Relaxed structures from a DFT study of Co on Ti's site at the top of the slip by 1/2[1-10] on (110) in TiN (Fm-3m)

They can include metastable forms and reference structures, such as a clean host or a free molecule. Learned potentials proposed many of the starting structures, and made any amorphous part.

A guest at one site (CoN60Ti59, net moment 2.6 μB), relaxed in r2SCAN with the slip held:
120
Lattice="5.9855 -4.2324 0 5.9855 4.2324 0 0 -2.1162 22.8036" pbc="T T T"
Ti 4.454 -2.116 0.829
Ti 7.482 -2.116 0.761
N 1.496 0.002 0.788
N 4.489 0 0.788
N 7.482 -0.002 0.789
N 10.475 0 0.788
Ti 4.525 2.116 0.829
Ti 7.482 2.116 0.775
Ti 5.98 -4.222 2.293
N 2.983 -2.116 2.299
N 5.988 -2.116 2.286
N 8.975 -2.116 2.286
Ti 2.998 0.01 2.293
Ti 5.982 -0.01 2.293
Ti 8.982 -0.01 2.293
N 5.995 2.116 2.299
Ti 4.49 -2.116 3.785
Ti 7.482 -2.116 3.776
N 1.496 0.002 3.786
N 4.489 0 3.786
N 7.482 -0.002 3.786
N 10.475 0 3.786
Ti 4.488 2.116 3.785
Ti 7.482 2.116 3.76
Ti 5.983 -4.233 5.278
N 2.991 -2.116 5.285
N 5.987 -2.116 5.284
N 8.977 -2.116 5.284
Ti 2.995 -0.001 5.278
Ti 5.983 0.001 5.277
Ti 8.981 0.001 5.277
N 5.987 2.116 5.285
Ti 4.49 -2.116 6.79
Ti 7.482 -2.115 6.789
N 1.496 0 6.775
N 4.49 0 6.777
N 7.482 0 6.775
N 10.474 0 6.777
Ti 4.488 2.116 6.79
Ti 7.482 2.116 6.792
Ti 5.986 -4.234 8.287
N 2.993 -2.116 8.299
N 5.986 -2.116 8.3
N 8.978 -2.116 8.3
Ti 2.992 -0.001 8.287
Ti 5.985 0.001 8.288
Ti 8.979 0.001 8.288
N 5.985 2.116 8.299
Ti 4.489 -2.116 9.698
Ti 7.482 -2.116 9.7
N 1.496 0 9.714
N 4.489 0 9.713
N 7.482 -0.001 9.715
N 10.475 0 9.713
Ti 4.489 2.117 9.698
Ti 7.482 2.116 9.7
Ti 4.49 -4.232 11.709
Ti 7.482 -4.234 11.712
N 1.496 -2.117 11.695
N 4.488 -2.116 11.693
N 7.482 -2.115 11.695
N 10.475 -2.116 11.693
Ti 4.488 0 11.709
Ti 7.482 0 11.712
N 5.987 -4.232 13.108
Ti 2.994 -2.116 13.118
Ti 5.984 -2.117 13.116
Ti 8.979 -2.117 13.116
N 2.992 0 13.108
N 5.986 0 13.107
N 8.978 0 13.107
Ti 5.984 2.117 13.118
Ti 4.49 -4.233 14.611
Ti 7.482 -4.232 14.619
N 1.496 -2.113 14.631
N 4.489 -2.116 14.632
N 7.482 -2.119 14.631
N 10.474 -2.116 14.632
Ti 4.488 0 14.611
Ti 7.482 0 14.636
N 5.988 -4.233 16.128
Ti 2.994 -2.106 16.136
Ti 5.982 -2.126 16.136
Ti 8.982 -2.126 16.136
N 2.99 0 16.128
N 5.994 0 16.113
N 8.97 0 16.113
Ti 5.984 2.126 16.136
Ti 4.449 -4.232 17.595
N 1.496 -2.115 17.626
N 4.489 -2.116 17.625
N 7.482 -2.118 17.626
N 10.474 -2.116 17.625
Ti 4.53 0 17.595
Ti 7.482 0 17.648
Ti 7.482 -4.232 17.662
N 5.949 -4.232 19.08
Ti 2.988 -2.095 19.117
Ti 5.99 -2.137 19.118
Ti 8.973 -2.137 19.118
N 3.029 0 19.08
N 5.982 0 19.119
N 8.982 0 19.119
Ti 5.991 2.137 19.117
Ti 4.497 -4.232 20.613
Co 7.482 -4.232 20.603
N 1.496 -2.149 20.61
N 4.489 -2.116 20.609
N 7.482 -2.083 20.611
N 10.475 -2.116 20.609
Ti 4.481 0 20.613
Ti 7.482 0 20.602
N 5.949 -4.232 22.135
Ti 2.987 -2.093 22.091
Ti 5.991 -2.139 22.091
Ti 8.972 -2.139 22.091
N 3.029 0 22.135
N 5.984 0 22.097
N 8.979 0 22.097
Ti 5.991 2.139 22.091

A guest at one site (CoN60Ti59, net moment 2.2 μB), relaxed in r2SCAN with the slip held:
120
Lattice="5.9855 -4.2324 0 5.9855 4.2324 0 0 -2.1162 22.8036" pbc="T T T"
Ti 4.489 -2.116 0.801
Ti 7.482 -2.116 0.796
N 1.496 0 0.798
N 4.489 0 0.796
N 7.482 0 0.797
N 10.475 0 0.796
Ti 4.489 2.116 0.801
Ti 7.482 2.116 0.8
Ti 5.986 -4.232 2.303
N 2.993 -2.116 2.296
N 5.986 -2.116 2.296
N 8.978 -2.116 2.296
Ti 2.993 0 2.303
Ti 5.985 0 2.304
Ti 8.979 0 2.304
N 5.985 2.116 2.296
Ti 4.487 -2.116 3.783
Ti 7.482 -2.117 3.782
N 1.496 0 3.793
N 4.49 0 3.791
N 7.482 0 3.792
N 10.474 0 3.791
Ti 4.491 2.116 3.783
Ti 7.482 2.117 3.782
Ti 5.984 -4.232 5.282
N 2.992 -2.116 5.291
N 5.987 -2.116 5.291
N 8.977 -2.116 5.291
Ti 2.995 0 5.282
Ti 5.984 0 5.285
Ti 8.98 0 5.285
N 5.986 2.116 5.291
Ti 4.489 -2.116 6.795
Ti 7.482 -2.113 6.806
N 1.496 0 6.775
N 4.492 0 6.784
N 7.482 0 6.784
N 10.472 0 6.784
Ti 4.489 2.116 6.795
Ti 7.482 2.114 6.804
Ti 5.975 -4.233 8.289
N 2.988 -2.114 8.312
N 5.99 -2.118 8.312
N 8.973 -2.118 8.312
Ti 3.003 0 8.289
Ti 5.993 0 8.3
Ti 8.97 0 8.3
N 5.99 2.118 8.312
Ti 7.482 -2.166 9.728
Ti 4.489 -2.116 9.702
N 1.496 0 9.675
N 4.481 0 9.72
N 7.482 0.001 9.724
N 10.483 0 9.72
Ti 4.489 2.116 9.702
Ti 7.482 2.166 9.729
Co 7.482 -4.232 11.623
Ti 4.529 -4.232 11.731
N 4.489 -2.116 11.69
N 7.482 -2.053 11.705
N 10.475 -2.116 11.69
Ti 4.449 0 11.731
Ti 7.482 -0.001 11.688
N 7.482 2.053 11.705
N 5.974 -4.232 13.121
Ti 2.986 -2.101 13.102
Ti 5.993 -2.131 13.104
Ti 8.971 -2.131 13.104
N 3.004 0 13.121
N 5.979 0 13.089
N 8.985 0 13.089
Ti 5.993 2.131 13.102
Ti 7.482 -4.234 14.57
N 1.496 -2.115 14.619
N 4.489 -2.116 14.613
N 7.482 -2.118 14.619
N 10.475 -2.116 14.613
Ti 7.482 0.002 14.589
Ti 4.46 -4.233 14.664
Ti 4.519 0 14.664
N 5.992 -4.232 16.109
Ti 3.002 -2.109 16.113
Ti 5.979 -2.123 16.111
Ti 8.985 -2.123 16.111
N 2.986 0 16.109
N 5.998 0 16.124
N 8.965 0 16.124
Ti 5.977 2.123 16.113
Ti 4.493 -4.232 17.623
Ti 7.482 -4.233 17.615
N 1.496 -2.114 17.613
N 4.489 -2.116 17.615
N 7.482 -2.118 17.613
N 10.475 -2.116 17.615
Ti 4.486 0 17.623
Ti 7.482 0 17.603
N 5.988 -4.232 19.11
Ti 2.995 -2.117 19.109
Ti 5.983 -2.115 19.107
Ti 8.981 -2.115 19.107
N 2.99 0 19.11
N 5.988 0 19.108
N 8.975 0 19.108
Ti 5.983 2.115 19.109
Ti 4.49 -4.232 20.606
Ti 7.482 -4.231 20.608
N 1.496 -2.116 20.607
N 4.49 -2.116 20.609
N 7.482 -2.116 20.607
N 10.474 -2.116 20.609
Ti 4.488 0 20.606
Ti 7.482 -0.001 20.609
N 5.984 -4.232 22.104
Ti 2.991 -2.118 22.102
Ti 5.987 -2.114 22.103
Ti 8.977 -2.114 22.103
N 2.994 0 22.104
N 5.984 0 22.105
N 8.979 0 22.105
Ti 5.987 2.115 22.102

A guest at one site (CoN60Ti59, net moment 2.6 μB), relaxed in r2SCAN with the slip held:
120
Lattice="5.9855 -4.2324 0 5.9855 4.2324 0 0 -2.1162 22.8036" pbc="T T T"
Ti 4.489 -2.118 0.795
Ti 7.482 -2.118 0.795
N 1.497 0 0.796
N 4.49 0 0.797
N 7.481 0 0.797
N 10.474 0 0.796
Ti 4.489 2.118 0.795
Ti 7.482 2.118 0.795
Ti 5.985 -4.233 2.302
N 2.993 -2.116 2.294
N 5.985 -2.117 2.294
N 8.978 -2.116 2.294
Ti 2.993 0 2.304
Ti 5.985 0.001 2.3
Ti 8.978 0 2.304
N 5.985 2.116 2.294
Ti 4.489 -2.117 3.78
Ti 7.482 -2.117 3.78
N 1.496 0 3.789
N 4.489 0 3.789
N 7.482 0 3.789
N 10.475 0 3.789
Ti 4.488 2.116 3.781
Ti 7.483 2.116 3.781
Ti 5.985 -4.234 5.28
N 2.991 -2.116 5.287
N 5.985 -2.116 5.286
N 8.98 -2.116 5.287
Ti 2.992 0 5.277
Ti 5.985 0.001 5.277
Ti 8.978 0 5.277
N 5.985 2.116 5.287
Ti 4.489 -2.116 6.789
Ti 7.482 -2.116 6.789
N 1.498 -0.001 6.778
N 4.488 0.001 6.778
N 7.483 0.001 6.778
N 10.473 -0.001 6.778
Ti 4.492 2.116 6.796
Ti 7.479 2.116 6.796
Ti 5.985 -4.237 8.29
N 2.99 -2.116 8.305
N 5.985 -2.116 8.282
N 8.981 -2.116 8.305
Ti 2.991 0 8.291
Ti 5.985 0.005 8.29
Ti 8.98 0 8.291
N 5.985 2.116 8.309
Ti 4.497 -2.116 9.687
Ti 7.474 -2.116 9.687
N 1.496 -0.001 9.718
N 4.49 0.001 9.718
N 7.481 0.001 9.718
N 10.475 -0.001 9.718
Ti 4.492 2.116 9.712
Ti 7.479 2.116 9.712
N 4.429 -2.116 11.649
N 7.542 -2.116 11.649
Ti 4.502 -4.203 11.719
Ti 7.469 -4.203 11.719
N 1.48 -2.116 11.709
N 10.491 -2.116 11.709
Ti 4.501 -0.03 11.719
Ti 7.47 -0.03 11.719
N 5.985 -4.246 13.108
Ti 3.033 -2.117 13.11
Co 5.985 -2.115 13.074
Ti 8.938 -2.117 13.11
N 2.993 0 13.1
N 5.985 0.014 13.108
N 8.978 0 13.1
Ti 5.985 2.116 13.12
Ti 4.493 -4.226 14.613
Ti 7.478 -4.226 14.613
N 1.497 -2.116 14.623
N 10.474 -2.116 14.623
Ti 4.493 -0.007 14.614
Ti 7.478 -0.007 14.614
N 4.454 -2.116 14.665
N 7.517 -2.116 14.665
N 5.985 -4.231 16.118
Ti 5.985 -2.116 16.079
N 2.993 0 16.12
N 5.985 -0.002 16.117
N 8.978 0 16.12
Ti 5.985 2.117 16.126
Ti 2.952 -2.116 16.153
Ti 9.019 -2.116 16.153
Ti 4.487 -4.216 17.619
Ti 7.484 -4.216 17.619
N 1.492 -2.116 17.625
N 4.495 -2.116 17.609
N 7.476 -2.116 17.609
N 10.479 -2.116 17.625
Ti 4.488 -0.017 17.619
Ti 7.483 -0.017 17.619
N 5.985 -4.23 19.111
Ti 2.992 -2.116 19.113
Ti 5.985 -2.116 19.112
Ti 8.979 -2.116 19.113
N 2.993 0 19.11
N 5.985 -0.002 19.112
N 8.978 0 19.11
Ti 5.985 2.117 19.081
Ti 4.488 -4.234 20.613
Ti 7.483 -4.234 20.613
N 1.494 -2.116 20.612
N 4.488 -2.116 20.609
N 7.483 -2.116 20.609
N 10.477 -2.116 20.612
Ti 4.488 0.002 20.612
Ti 7.483 0.002 20.612
N 5.985 -4.232 22.104
Ti 2.997 -2.116 22.107
Ti 5.985 -2.116 22.1
Ti 8.974 -2.116 22.107
N 2.993 0 22.105
N 5.985 -0.001 22.104
N 8.978 0 22.105
Ti 5.985 2.116 22.104

A guest at one site (CoN60Ti59, net moment 2.6 μB), relaxed in r2SCAN with the slip held:
120
Lattice="5.9855 -4.2324 0 5.9855 4.2324 0 0 -2.1162 22.8036" pbc="T T T"
Ti 4.492 -2.116 0.797
Ti 7.482 -2.116 0.796
N 1.496 0 0.795
N 4.489 0 0.796
N 7.482 0 0.795
N 10.474 0 0.796
Ti 4.486 2.116 0.797
Ti 7.482 2.116 0.799
Ti 5.986 -4.233 2.3
N 2.993 -2.116 2.294
N 5.987 -2.116 2.295
N 8.977 -2.116 2.295
Ti 2.992 -0.001 2.3
Ti 5.985 0.001 2.3
Ti 8.978 0.001 2.3
N 5.985 2.116 2.294
Ti 4.487 -2.116 3.779
Ti 7.482 -2.117 3.781
N 1.496 0 3.789
N 4.489 0 3.788
N 7.482 0 3.789
N 10.475 0 3.788
Ti 4.491 2.116 3.779
Ti 7.482 2.117 3.781
Ti 5.985 -4.233 5.28
N 2.993 -2.116 5.289
N 5.986 -2.116 5.288
N 8.978 -2.116 5.288
Ti 2.993 -0.001 5.28
Ti 5.985 0 5.28
Ti 8.978 0 5.28
N 5.985 2.117 5.289
Ti 4.489 -2.116 6.791
Ti 7.482 -2.114 6.797
N 1.496 0 6.782
N 4.49 0 6.78
N 7.482 0 6.779
N 10.474 0 6.78
Ti 4.489 2.116 6.791
Ti 7.482 2.114 6.797
Ti 5.988 -4.233 8.293
N 2.99 -2.116 8.302
N 5.988 -2.116 8.303
N 8.976 -2.116 8.303
Ti 2.991 0 8.293
Ti 5.988 0 8.29
Ti 8.976 0 8.29
N 5.988 2.116 8.302
Ti 4.489 -2.116 9.696
Ti 7.482 -2.124 9.71
N 1.496 0 9.738
N 4.485 0 9.712
N 7.482 0 9.718
N 10.479 0 9.712
Ti 4.49 2.116 9.696
Ti 7.482 2.125 9.711
N 1.496 -2.104 11.706
N 4.49 -2.116 11.691
N 7.482 -2.127 11.706
N 10.474 -2.116 11.691
Ti 4.545 -0.001 11.687
Ti 7.482 -0.001 11.71
Ti 10.419 -0.001 11.687
Ti 7.482 -4.232 11.762
N 5.946 -4.232 13.046
N 3.032 0 13.046
Ti 2.993 -2.121 13.13
Ti 5.985 -2.111 13.131
Ti 8.979 -2.111 13.131
N 5.996 0 13.128
N 8.967 0 13.128
Ti 5.985 2.111 13.13
Ti 4.487 -4.232 14.624
Co 7.482 -4.233 14.611
N 1.496 -2.145 14.627
N 4.489 -2.116 14.627
N 7.482 -2.087 14.628
N 10.475 -2.116 14.627
Ti 4.491 0 14.624
Ti 7.482 -0.001 14.601
N 5.953 -4.233 16.146
Ti 2.986 -2.088 16.109
Ti 5.992 -2.144 16.109
Ti 8.972 -2.144 16.109
N 3.026 0 16.146
N 5.986 0 16.116
N 8.977 0 16.116
Ti 5.993 2.144 16.109
Ti 7.482 -4.232 17.593
N 1.496 -2.114 17.609
N 4.489 -2.116 17.608
N 7.482 -2.118 17.609
N 10.475 -2.116 17.608
Ti 7.482 0 17.61
Ti 4.46 -4.232 17.652
Ti 4.518 0 17.652
N 5.988 -4.232 19.107
Ti 2.996 -2.108 19.099
Ti 5.983 -2.124 19.099
Ti 8.98 -2.124 19.099
N 2.99 0 19.107
N 5.993 0 19.116
N 8.97 0 19.116
Ti 5.983 2.124 19.099
Ti 4.488 -4.232 20.61
Ti 7.482 -4.233 20.607
N 1.496 -2.114 20.608
N 4.489 -2.116 20.607
N 7.482 -2.118 20.607
N 10.475 -2.116 20.607
Ti 4.491 0 20.61
Ti 7.482 0 20.59
N 5.986 -4.232 22.102
Ti 2.994 -2.116 22.106
Ti 5.985 -2.116 22.105
Ti 8.979 -2.116 22.105
N 2.992 0 22.102
N 5.988 0 22.104
N 8.976 0 22.104
Ti 5.984 2.116 22.106

A guest at one site (CoN60Ti59, net moment 2.6 μB), relaxed in r2SCAN with the slip held:
120
Lattice="5.9855 -4.2324 0 5.9855 4.2324 0 0 -2.1162 22.8036" pbc="T T T"
Ti 4.494 -2.096 0.785
Ti 7.477 -2.096 0.785
N 1.497 0 0.789
N 4.452 0 0.827
N 7.519 0 0.827
N 10.474 0 0.789
Ti 4.495 2.095 0.786
Ti 7.476 2.095 0.786
Ti 5.985 -4.232 2.284
N 2.993 -2.116 2.286
N 5.985 -2.115 2.287
N 8.978 -2.116 2.286
Ti 2.959 0 2.331
Ti 5.985 -0.001 2.271
Ti 9.012 0 2.331
N 5.985 2.115 2.287
Ti 4.486 -2.108 3.773
Ti 7.485 -2.108 3.773
N 1.488 0 3.795
N 4.492 0 3.779
N 7.479 0 3.779
N 10.483 0 3.795
Ti 4.487 2.108 3.772
Ti 7.484 2.108 3.772
Ti 5.985 -4.232 5.257
N 2.993 -2.116 5.283
N 5.985 -2.114 5.284
N 8.978 -2.116 5.283
Ti 3 0 5.279
Ti 5.985 -0.001 5.275
Ti 8.971 0 5.279
N 5.985 2.114 5.283
Ti 4.488 -2.119 6.793
Ti 7.483 -2.119 6.793
N 1.495 0 6.776
N 4.489 0 6.775
N 7.482 0 6.775
N 10.476 0 6.776
Ti 4.488 2.12 6.793
Ti 7.483 2.12 6.793
Ti 5.985 -4.232 8.29
N 2.993 -2.116 8.299
N 5.985 -2.117 8.297
N 8.978 -2.116 8.299
Ti 2.996 0 8.288
Ti 5.985 0.001 8.282
Ti 8.975 0 8.288
N 5.985 2.116 8.298
Ti 4.49 -2.116 9.697
Ti 7.48 -2.116 9.697
N 1.497 0 9.712
N 4.49 0 9.713
N 7.481 0 9.713
N 10.474 0 9.712
Ti 4.489 2.117 9.697
Ti 7.482 2.117 9.697
Ti 4.489 -4.233 11.709
Ti 7.482 -4.233 11.709
N 1.497 -2.116 11.693
N 4.49 -2.116 11.693
N 7.481 -2.116 11.693
N 10.474 -2.116 11.693
Ti 4.49 0 11.709
Ti 7.48 0 11.709
N 5.985 -4.233 13.108
Ti 2.996 -2.116 13.118
Ti 5.985 -2.117 13.124
Ti 8.975 -2.116 13.118
N 2.993 0 13.107
N 5.985 0.001 13.109
N 8.978 0 13.107
Ti 5.985 2.116 13.116
Ti 4.488 -4.236 14.613
Ti 7.483 -4.236 14.613
N 1.495 -2.116 14.63
N 4.489 -2.116 14.631
N 7.482 -2.116 14.631
N 10.476 -2.116 14.63
Ti 4.488 0.003 14.613
Ti 7.483 0.003 14.613
N 5.985 -4.23 16.122
Ti 3 -2.116 16.127
Ti 5.985 -2.116 16.131
Ti 8.971 -2.116 16.127
N 2.993 0 16.122
N 5.985 -0.003 16.122
N 8.978 0 16.122
Ti 5.985 2.116 16.149
Ti 4.487 -4.224 17.634
Ti 7.484 -4.224 17.634
N 1.488 -2.116 17.611
N 4.492 -2.116 17.627
N 7.479 -2.116 17.627
N 10.483 -2.116 17.611
Ti 4.486 -0.008 17.633
Ti 7.485 -0.008 17.633
N 5.985 -4.231 19.119
Ti 2.959 -2.116 19.075
Ti 5.985 -2.116 19.135
Ti 9.012 -2.116 19.075
N 2.993 0 19.12
N 5.985 -0.001 19.119
N 8.978 0 19.12
Ti 5.985 2.116 19.122
Ti 4.495 -4.211 20.62
Ti 7.476 -4.211 20.62
N 1.497 -2.116 20.617
N 4.452 -2.116 20.579
N 7.519 -2.116 20.579
N 10.474 -2.116 20.617
Ti 4.494 -0.021 20.621
Ti 7.477 -0.021 20.621
N 5.985 -4.267 22.105
Ti 3.01 -2.116 22.105
Co 5.985 -2.116 22.105
Ti 8.961 -2.116 22.105
N 2.993 0 22.105
N 5.985 0.034 22.105
N 8.978 0 22.105
Ti 5.985 2.116 22.105
